Relaxed crystal structures

Rb2AuBi (Cmcm), relaxed in HSE06:
{"group": "Cmcm", "cell": {"a": 11.281, "b": 8.048, "c": 7.119}, "sites": [["Rb", "8g", 0.1677, 0.6791, 0.25], ["Au", "4a", 0, 0, 0], ["Bi", "4c", 0, 0.2593, 0.25]]}

TlAuI2 (I4/mcm), relaxed in HSE06:
{"group": "I4/mcm", "cell": {"a": 8.632, "c": 8.662}, "sites": [["Tl", "4a", 0, 0, 0.25], ["Au", "4d", 0, 0.5, 0], ["I", "8h", 0.2103, 0.7103, 0]]}

AgAuI2 (P42/m), relaxed in HSE06:
{"group": "P4_2/m", "cell": {"a": 6.76, "c": 7.37}, "sites": [["Ag", "2e", 0, 0, 0.25], ["Au", "2c", 0, 0.5, 0], ["I", "4j", 0.2519, 0.2161, 0]]}

TlAuI2 (Pnnm), relaxed in HSE06:
{"group": "Pnnm", "cell": {"a": 7.628, "b": 9.094, "c": 5.304}, "sites": [["Tl", "2a", 0, 0, 0], ["Au", "2c", 0, 0.5, 0], ["I", "4g", 0.2632, 0.3245, 0]]}

TlAuI2 (P42/m), relaxed in HSE06:
{"group": "P4_2/m", "cell": {"a": 6.757, "c": 9.66}, "sites": [["Tl", "2e", 0, 0, 0.25], ["Au", "2c", 0, 0.5, 0], ["I", "4j", 0.2809, 0.2453, 0]]}

TlAuI2 (R-3m), relaxed in HSE06:
{"group": "R-3m", "cell": {"a": 5.606, "c": 24.68}, "sites": [["Au", "3a", 0, 0, 0], ["Tl", "3b", 0, 0, 0.5], ["I", "6c", 0, 0, 0.1036]]}

TlAuI2 (C2/m), relaxed in HSE06:
{"group": "C2/m", "cell": {"a": 9.904, "b": 5.479, "c": 8.733, "beta": 109.7}, "sites": [["Tl", "2a", 0, 0, 0], ["Au", "2d", 0.5, 0, 0.5], ["I", "4i", 0.3844, 0, 0.1902]]}

TlAuI2 (C2/m), relaxed in HSE06:
{"group": "C2/m", "cell": {"a": 8.607, "b": 6.005, "c": 7.577, "beta": 111.52}, "sites": [["Tl", "2a", 0, 0, 0], ["Au", "2c", 0, 0, 0.5], ["I", "4i", 0.7074, 0, 0.2399]]}

TlAuI2 (C2/m), relaxed in HSE06:
{"group": "C2/m", "cell": {"a": 23.613, "b": 5.518, "c": 9.015, "beta": 101.12}, "sites": [["Tl", "2a", 0, 0, 0], ["Tl", "4i", 0.6619, 0, 0.5796], ["Au", "2c", 0, 0, 0.5], ["Au", "4i", 0.6578, 0, 0.0717], ["I", "4i", 0.0882, 0, 0.3725], ["I", "4i", 0.5705, 0, 0.8538], ["I", "4i", 0.745, 0, 0.2908]]}

TlAuI2 (C2/m), relaxed in HSE06:
{"group": "C2/m", "cell": {"a": 28.237, "b": 5.305, "c": 7.741, "beta": 95.61}, "sites": [["Tl", "2a", 0, 0, 0], ["Tl", "4i", 0.6596, 0, 0.5523], ["Au", "2d", 0, 0.5, 0.5], ["Au", "4i", 0.1544, 0, 0.0355], ["I", "4i", 0.0993, 0, 0.7523], ["I", "4i", 0.4435, 0, 0.7405], ["I", "4i", 0.2089, 0, 0.32]]}

Rb2AuTl (Cmcm), relaxed in HSE06:
{"group": "Cmcm", "cell": {"a": 12.021, "b": 7.759, "c": 7.423}, "sites": [["Rb", "8g", 0.1649, 0.7074, 0.25], ["Au", "4a", 0, 0, 0], ["Tl", "4c", 0, 0.2697, 0.25]]}
